Relaxed structures: P21/m MoTe2(001) on P63/mmc MoSe2(0001)

5 cells of MoTe2(001) on 12 of MoSe2(0001), with [100] along [11-20]; the film is strained by +4.6% and −1.6% in the plane and −1.2% along its normal. The learned potential PET-MAD placed the film on the substrate, for up to three pairs of terminations. DFT then relaxed up to 6 Å on each side of the interface, with the rest of the substrate held and the rest of the film rigid, and the same atoms of each slab alone.

The interface (68 Mo, 96 Se and 40 Te atoms), relaxed in r2SCAN+rVV10:
204
Lattice="-6.6199 0 0 0 -17.1991 0 0 0 50.4" pbc="T T F"
Se -4.96 -16.244 6.572
Se -1.65 -16.244 6.572
Se -6.615 -13.377 6.572
Se -3.305 -13.377 6.572
Se -4.96 -10.511 6.572
Se -1.65 -10.511 6.572
Se -6.615 -7.644 6.572
Se -3.305 -7.644 6.572
Se -4.96 -4.778 6.572
Se -1.65 -4.778 6.572
Se -6.615 -1.911 6.572
Se -3.305 -1.911 6.572
Mo -6.617 -15.289 8.226
Mo -3.307 -15.289 8.226
Mo -4.962 -12.422 8.226
Mo -1.652 -12.422 8.226
Mo -6.617 -9.556 8.226
Mo -3.307 -9.556 8.226
Mo -4.962 -6.689 8.226
Mo -1.652 -6.689 8.226
Mo -6.617 -3.823 8.226
Mo -3.307 -3.823 8.226
Mo -4.962 -0.956 8.226
Mo -1.652 -0.956 8.226
Se -4.962 -16.245 9.875
Se -1.653 -16.245 9.875
Se -6.617 -13.379 9.875
Se -3.307 -13.379 9.875
Se -4.962 -10.512 9.875
Se -1.653 -10.512 9.875
Se -6.617 -7.646 9.875
Se -3.307 -7.646 9.875
Se -4.962 -4.779 9.875
Se -1.653 -4.779 9.875
Se -6.617 -1.913 9.875
Se -3.307 -1.913 9.875
Se -3.31 -15.288 13.16
Se 0 -15.288 13.16
Se -4.965 -12.422 13.16
Se -1.655 -12.422 13.16
Se -3.31 -9.555 13.16
Se 0 -9.555 13.16
Se -4.965 -6.689 13.16
Se -1.655 -6.689 13.16
Se -3.31 -3.822 13.16
Se 0 -3.822 13.16
Se -4.965 -0.956 13.16
Se -1.655 -0.956 13.16
Mo -4.965 -16.244 14.819
Mo -1.655 -16.244 14.819
Mo -3.31 -13.377 14.819
Mo 0 -13.377 14.819
Mo -4.965 -10.511 14.819
Mo -1.655 -10.511 14.819
Mo -3.31 -7.644 14.819
Mo 0 -7.644 14.819
Mo -4.965 -4.777 14.819
Mo -1.655 -4.777 14.819
Mo -3.31 -1.911 14.819
Mo 0 -1.911 14.819
Se -3.31 -15.288 16.479
Se 0 -15.288 16.479
Se -4.965 -12.422 16.479
Se -1.655 -12.422 16.479
Se -3.31 -9.555 16.479
Se 0 -9.555 16.479
Se -4.965 -6.689 16.479
Se -1.655 -6.689 16.479
Se -3.31 -3.822 16.479
Se 0 -3.822 16.479
Se -4.965 -0.956 16.479
Se -1.655 -0.956 16.479
Se -4.965 -16.244 19.723
Se -1.655 -16.244 19.723
Se -3.31 -13.377 19.723
Se 0 -13.377 19.723
Se -4.965 -10.511 19.723
Se -1.655 -10.511 19.723
Se -3.31 -7.644 19.723
Se 0 -7.644 19.723
Se -4.965 -4.777 19.723
Se -1.655 -4.777 19.723
Se -3.31 -1.911 19.723
Se 0 -1.911 19.723
Mo -3.31 -15.288 21.382
Mo 0 -15.288 21.382
Mo -4.965 -12.422 21.382
Mo -1.655 -12.422 21.382
Mo -3.31 -9.555 21.382
Mo 0 -9.555 21.382
Mo -4.965 -6.689 21.382
Mo -1.655 -6.689 21.382
Mo -3.31 -3.822 21.382
Mo 0 -3.822 21.382
Mo -4.965 -0.956 21.382
Mo -1.655 -0.956 21.382
Se -4.965 -16.244 23.041
Se -1.655 -16.244 23.041
Se -3.31 -13.377 23.041
Se 0 -13.377 23.041
Se -4.965 -10.511 23.041
Se -1.655 -10.511 23.041
Se -3.31 -7.644 23.041
Se 0 -7.644 23.041
Se -4.965 -4.777 23.041
Se -1.655 -4.777 23.041
Se -3.31 -1.911 23.041
Se 0 -1.911 23.041
Se -4.961 -6.696 26.237
Se -1.655 -6.701 26.234
Se -3.312 -3.817 26.222
Se -0.008 -3.818 26.225
Se -4.962 -0.944 26.245
Se -1.654 -0.939 26.242
Se -3.315 -15.277 26.275
Se -0.003 -15.28 26.276
Se -4.965 -12.425 26.287
Se -1.653 -12.427 26.286
Se -3.314 -9.572 26.267
Se -0.005 -9.566 26.268
Mo -4.966 -16.247 27.924
Mo -1.663 -16.246 27.922
Mo -6.619 -13.379 27.944
Mo -3.308 -13.377 27.944
Mo -4.969 -10.506 27.933
Mo -1.661 -10.511 27.933
Mo -3.304 -7.647 27.9
Mo -0.001 -7.636 27.899
Mo -4.965 -4.769 27.877
Mo -1.666 -4.784 27.878
Mo -3.302 -1.916 27.889
Mo -0.004 -1.91 27.889
Se -4.954 -6.667 29.53
Se -3.312 -3.826 29.546
Se -0.018 -3.83 29.521
Se -4.955 -0.984 29.542
Se -3.316 -15.299 29.592
Se -0.009 -15.307 29.584
Se -4.962 -12.413 29.594
Se -1.65 -12.418 29.602
Se -3.316 -9.541 29.586
Se -0.009 -9.527 29.573
Se -1.654 -6.679 29.558
Se -1.654 -0.969 29.564
Te -5.697 -13.992 33.037
Te -5.683 -10.562 33.041
Te -5.719 -7.134 33.044
Te -5.663 -3.672 33.044
Te -5.711 -0.211 33.039
Te -2.324 -15.708 33.588
Te -2.333 -12.273 33.593
Te -2.325 -8.842 33.59
Te -2.33 -5.391 33.582
Te -2.332 -1.957 33.583
Mo -6.409 -15.701 34.991
Mo -6.403 -12.278 34.983
Mo -6.405 -8.85 34.991
Mo -6.401 -5.397 34.978
Mo -6.399 -1.944 34.974
Mo -3.966 -13.991 35.117
Mo -3.964 -10.559 35.124
Mo -3.963 -7.118 35.109
Mo -3.96 -3.674 35.126
Mo -3.964 -0.231 35.109
Te -1.426 -13.991 36.466
Te -1.422 -10.559 36.468
Te -1.423 -7.115 36.458
Te -1.413 -3.672 36.456
Te -1.424 -0.235 36.459
Te -4.663 -15.714 37.062
Te -4.672 -12.277 37.066
Te -4.662 -8.833 37.063
Te -4.669 -5.4 37.059
Te -4.669 -1.948 37.058
Te -0.77 -15.717 39.837
Te -0.77 -12.277 39.837
Te -0.77 -8.837 39.837
Te -0.77 -5.397 39.837
Te -0.77 -1.958 39.837
Te -4.105 -13.998 40.446
Te -4.105 -10.559 40.446
Te -4.105 -7.119 40.446
Te -4.105 -3.679 40.446
Te -4.105 -0.239 40.446
Mo -0.052 -13.994 41.773
Mo -0.052 -10.555 41.773
Mo -0.052 -7.115 41.773
Mo -0.052 -3.675 41.773
Mo -0.052 -0.235 41.773
Mo -2.453 -15.717 41.945
Mo -2.453 -12.277 41.945
Mo -2.453 -8.837 41.945
Mo -2.453 -5.397 41.945
Mo -2.453 -1.958 41.945
Te -5.021 -15.714 43.303
Te -5.021 -12.274 43.303
Te -5.021 -8.834 43.303
Te -5.021 -5.394 43.303
Te -5.021 -1.954 43.303
Te -1.725 -13.997 43.883
Te -1.725 -10.558 43.883
Te -1.725 -7.118 43.883
Te -1.725 -3.678 43.883
Te -1.725 -0.238 43.883

The strained slab of P21/m MoTe2(001) alone (20 Mo and 40 Te atoms), relaxed in r2SCAN+rVV10:
60
Lattice="-6.6199 0 0 0 -17.1991 0 0 0 24" pbc="T T F"
Te -5.647 -14.001 6.508
Te -5.648 -10.561 6.508
Te -5.647 -7.121 6.507
Te -5.648 -3.681 6.508
Te -5.647 -0.242 6.508
Te -2.283 -15.721 7.069
Te -2.283 -12.281 7.067
Te -2.283 -8.841 7.069
Te -2.283 -5.401 7.068
Te -2.283 -1.962 7.067
Mo -6.356 -15.721 8.454
Mo -6.358 -12.281 8.454
Mo -6.357 -8.84 8.454
Mo -6.357 -5.401 8.454
Mo -6.358 -1.961 8.454
Mo -3.921 -14.001 8.593
Mo -3.921 -10.562 8.593
Mo -3.921 -7.12 8.593
Mo -3.921 -3.682 8.592
Mo -3.921 -0.243 8.593
Te -1.376 -14.001 9.94
Te -1.377 -10.561 9.939
Te -1.376 -7.121 9.94
Te -1.377 -3.682 9.94
Te -1.376 -0.241 9.94
Te -4.621 -15.721 10.535
Te -4.622 -12.281 10.536
Te -4.621 -8.841 10.535
Te -4.622 -5.401 10.536
Te -4.622 -1.962 10.536
Te -0.674 -15.721 13.39
Te -0.674 -12.281 13.39
Te -0.674 -8.841 13.39
Te -0.674 -5.401 13.39
Te -0.674 -1.961 13.39
Te -4.009 -14.002 13.999
Te -4.009 -10.563 13.999
Te -4.009 -7.123 13.999
Te -4.009 -3.683 13.999
Te -4.009 -0.243 13.999
Mo -6.576 -13.998 15.326
Mo -6.576 -10.559 15.326
Mo -6.576 -7.119 15.326
Mo -6.576 -3.679 15.326
Mo -6.576 -0.239 15.326
Mo -2.357 -15.721 15.498
Mo -2.357 -12.281 15.498
Mo -2.357 -8.841 15.498
Mo -2.357 -5.401 15.498
Mo -2.357 -1.961 15.498
Te -4.925 -15.718 16.856
Te -4.925 -12.278 16.856
Te -4.925 -8.838 16.856
Te -4.925 -5.398 16.856
Te -4.925 -1.958 16.856
Te -1.629 -14.001 17.436
Te -1.629 -10.562 17.436
Te -1.629 -7.122 17.436
Te -1.629 -3.682 17.436
Te -1.629 -0.242 17.436

The interface (68 Mo, 96 Se and 40 Te atoms), relaxed in r2SCAN+rVV10:
204
Lattice="-6.6199 0 0 0 -17.1991 0 0 0 50.4" pbc="T T F"
Se -4.96 -16.244 6.565
Se -1.65 -16.244 6.565
Se -6.615 -13.377 6.565
Se -3.305 -13.377 6.565
Se -4.96 -10.511 6.565
Se -1.65 -10.511 6.565
Se -6.615 -7.644 6.565
Se -3.305 -7.644 6.565
Se -4.96 -4.778 6.565
Se -1.65 -4.778 6.565
Se -6.615 -1.911 6.565
Se -3.305 -1.911 6.565
Mo -6.617 -15.289 8.22
Mo -3.307 -15.289 8.22
Mo -4.962 -12.422 8.22
Mo -1.652 -12.422 8.22
Mo -6.617 -9.556 8.22
Mo -3.307 -9.556 8.22
Mo -4.962 -6.689 8.22
Mo -1.652 -6.689 8.22
Mo -6.617 -3.823 8.22
Mo -3.307 -3.823 8.22
Mo -4.962 -0.956 8.22
Mo -1.652 -0.956 8.22
Se -4.962 -16.245 9.869
Se -1.653 -16.245 9.869
Se -6.617 -13.379 9.869
Se -3.307 -13.379 9.869
Se -4.962 -10.512 9.869
Se -1.653 -10.512 9.869
Se -6.617 -7.646 9.869
Se -3.307 -7.646 9.869
Se -4.962 -4.779 9.869
Se -1.653 -4.779 9.869
Se -6.617 -1.913 9.869
Se -3.307 -1.913 9.869
Se -3.31 -15.288 13.153
Se 0 -15.288 13.153
Se -4.965 -12.422 13.153
Se -1.655 -12.422 13.153
Se -3.31 -9.555 13.153
Se 0 -9.555 13.153
Se -4.965 -6.689 13.153
Se -1.655 -6.689 13.153
Se -3.31 -3.822 13.153
Se 0 -3.822 13.153
Se -4.965 -0.956 13.153
Se -1.655 -0.956 13.153
Mo -4.965 -16.244 14.813
Mo -1.655 -16.244 14.813
Mo -3.31 -13.377 14.813
Mo 0 -13.377 14.813
Mo -4.965 -10.511 14.813
Mo -1.655 -10.511 14.813
Mo -3.31 -7.644 14.813
Mo 0 -7.644 14.813
Mo -4.965 -4.777 14.813
Mo -1.655 -4.777 14.813
Mo -3.31 -1.911 14.813
Mo 0 -1.911 14.813
Se -3.31 -15.288 16.472
Se 0 -15.288 16.472
Se -4.965 -12.422 16.472
Se -1.655 -12.422 16.472
Se -3.31 -9.555 16.472
Se 0 -9.555 16.472
Se -4.965 -6.689 16.472
Se -1.655 -6.689 16.472
Se -3.31 -3.822 16.472
Se 0 -3.822 16.472
Se -4.965 -0.956 16.472
Se -1.655 -0.956 16.472
Se -4.965 -16.244 19.716
Se -1.655 -16.244 19.716
Se -3.31 -13.377 19.716
Se 0 -13.377 19.716
Se -4.965 -10.511 19.716
Se -1.655 -10.511 19.716
Se -3.31 -7.644 19.716
Se 0 -7.644 19.716
Se -4.965 -4.777 19.716
Se -1.655 -4.777 19.716
Se -3.31 -1.911 19.716
Se 0 -1.911 19.716
Mo -3.31 -15.288 21.376
Mo 0 -15.288 21.376
Mo -4.965 -12.422 21.376
Mo -1.655 -12.422 21.376
Mo -3.31 -9.555 21.376
Mo 0 -9.555 21.376
Mo -4.965 -6.689 21.376
Mo -1.655 -6.689 21.376
Mo -3.31 -3.822 21.376
Mo 0 -3.822 21.376
Mo -4.965 -0.956 21.376
Mo -1.655 -0.956 21.376
Se -4.965 -16.244 23.035
Se -1.655 -16.244 23.035
Se -3.31 -13.377 23.035
Se 0 -13.377 23.035
Se -4.965 -10.511 23.035
Se -1.655 -10.511 23.035
Se -3.31 -7.644 23.035
Se 0 -7.644 23.035
Se -4.965 -4.777 23.035
Se -1.655 -4.777 23.035
Se -3.31 -1.911 23.035
Se 0 -1.911 23.035
Se -4.969 -12.438 26.24
Se -1.662 -12.432 26.242
Se -6.616 -9.557 26.218
Se -3.313 -9.559 26.215
Se -4.97 -6.675 26.221
Se -1.663 -6.679 26.225
Se -3.31 -15.301 26.271
Se -0.001 -15.297 26.272
Se -3.31 -3.807 26.254
Se 0 -3.811 26.256
Se -4.971 -0.953 26.277
Se -1.659 -0.953 26.278
Mo -4.964 -16.243 27.934
Mo -1.655 -16.242 27.934
Mo -3.319 -13.379 27.908
Mo -0.004 -13.371 27.907
Mo -4.96 -10.516 27.877
Mo -1.658 -10.501 27.875
Mo -3.324 -7.65 27.871
Mo 0 -7.641 27.87
Mo -4.961 -4.781 27.899
Mo -1.659 -4.779 27.9
Mo -3.318 -1.912 27.929
Mo -0.004 -1.914 27.93
Se -1.667 -12.392 29.537
Se -3.313 -9.552 29.538
Se -6.608 -9.55 29.515
Se -4.97 -6.699 29.544
Se -1.671 -6.712 29.516
Se -6.617 -15.267 29.579
Se -3.307 -15.278 29.588
Se -4.972 -12.409 29.561
Se -6.613 -3.848 29.561
Se -3.31 -3.837 29.572
Se -4.974 -0.958 29.592
Se -1.663 -0.96 29.584
Te -0.991 -16.55 33.02
Te -0.964 -13.134 33.025
Te -1.02 -9.678 33.025
Te -0.964 -6.212 33.027
Te -0.994 -2.782 33.021
Te -4.34 -14.836 33.58
Te -4.334 -11.39 33.573
Te -4.333 -7.955 33.572
Te -4.338 -4.505 33.577
Te -4.332 -1.07 33.581
Mo -0.271 -14.844 34.972
Mo -0.278 -11.4 34.957
Mo -0.279 -7.95 34.954
Mo -0.272 -4.495 34.968
Mo -0.276 -1.067 34.961
Mo -2.699 -16.552 35.12
Mo -2.699 -13.115 35.109
Mo -2.706 -9.674 35.124
Mo -2.699 -6.227 35.108
Mo -2.7 -2.784 35.12
Te -5.256 -13.111 36.444
Te -5.266 -9.672 36.443
Te -5.259 -6.231 36.438
Te -5.256 -16.554 36.453
Te -5.257 -2.786 36.451
Te -1.985 -14.83 37.059
Te -1.978 -11.397 37.055
Te -1.978 -7.947 37.053
Te -1.985 -4.51 37.056
Te -1.974 -1.07 37.062
Te -4.734 -14.824 39.861
Te -4.734 -11.384 39.861
Te -4.734 -7.944 39.861
Te -4.734 -4.505 39.861
Te -4.734 -1.065 39.861
Te -1.4 -16.552 40.473
Te -1.4 -13.112 40.473
Te -1.4 -9.672 40.473
Te -1.4 -6.232 40.473
Te -1.4 -2.792 40.473
Mo -5.452 -16.548 41.799
Mo -5.452 -13.108 41.799
Mo -5.452 -9.668 41.799
Mo -5.452 -6.228 41.799
Mo -5.452 -2.788 41.799
Mo -3.051 -14.832 41.975
Mo -3.051 -11.392 41.975
Mo -3.051 -7.953 41.975
Mo -3.051 -4.513 41.975
Mo -3.051 -1.073 41.975
Te -0.486 -14.832 43.333
Te -0.486 -11.392 43.333
Te -0.486 -7.952 43.333
Te -0.486 -4.513 43.333
Te -0.486 -1.073 43.333
Te -3.782 -16.552 43.912
Te -3.782 -13.112 43.912
Te -3.782 -9.672 43.912
Te -3.782 -6.232 43.912
Te -3.782 -2.792 43.912

The strained slab of P21/m MoTe2(001) alone (20 Mo and 40 Te atoms), relaxed in r2SCAN+rVV10:
60
Lattice="-6.6199 0 0 0 -17.1991 0 0 0 24" pbc="T T F"
Te -1.005 -16.549 6.549
Te -1.006 -9.669 6.549
Te -1.005 -2.789 6.55
Te -1.004 -13.109 6.55
Te -1.004 -6.23 6.55
Te -4.349 -14.829 7.12
Te -4.349 -11.389 7.12
Te -4.349 -7.949 7.121
Te -4.349 -4.509 7.12
Te -4.349 -1.07 7.121
Mo -0.293 -14.83 8.489
Mo -0.293 -11.387 8.489
Mo -0.293 -7.951 8.489
Mo -0.292 -4.509 8.489
Mo -0.293 -1.069 8.489
Mo -2.714 -16.547 8.656
Mo -2.713 -13.109 8.656
Mo -2.714 -9.67 8.656
Mo -2.713 -6.228 8.657
Mo -2.713 -2.791 8.657
Te -5.279 -16.548 9.981
Te -5.279 -13.108 9.979
Te -5.279 -9.669 9.981
Te -5.279 -6.229 9.98
Te -5.279 -2.789 9.98
Te -1.987 -14.829 10.592
Te -1.986 -11.39 10.591
Te -1.987 -7.949 10.591
Te -1.986 -4.51 10.592
Te -1.987 -1.07 10.591
Te -4.621 -14.82 13.387
Te -4.621 -11.38 13.387
Te -4.621 -7.94 13.387
Te -4.621 -4.5 13.387
Te -4.621 -1.06 13.387
Te -1.287 -16.547 13.999
Te -1.287 -13.107 13.999
Te -1.287 -9.667 13.999
Te -1.287 -6.227 13.999
Te -1.287 -2.788 13.999
Mo -5.338 -16.543 15.325
Mo -5.338 -13.103 15.325
Mo -5.338 -9.663 15.325
Mo -5.338 -6.224 15.325
Mo -5.338 -2.784 15.325
Mo -2.937 -14.828 15.501
Mo -2.937 -11.388 15.501
Mo -2.937 -7.948 15.501
Mo -2.937 -4.508 15.501
Mo -2.937 -1.068 15.501
Te -0.372 -14.827 16.859
Te -0.372 -11.388 16.859
Te -0.372 -7.948 16.859
Te -0.372 -4.508 16.859
Te -0.372 -1.068 16.859
Te -3.668 -16.547 17.438
Te -3.668 -13.107 17.438
Te -3.668 -9.667 17.438
Te -3.668 -6.228 17.438
Te -3.668 -2.788 17.438
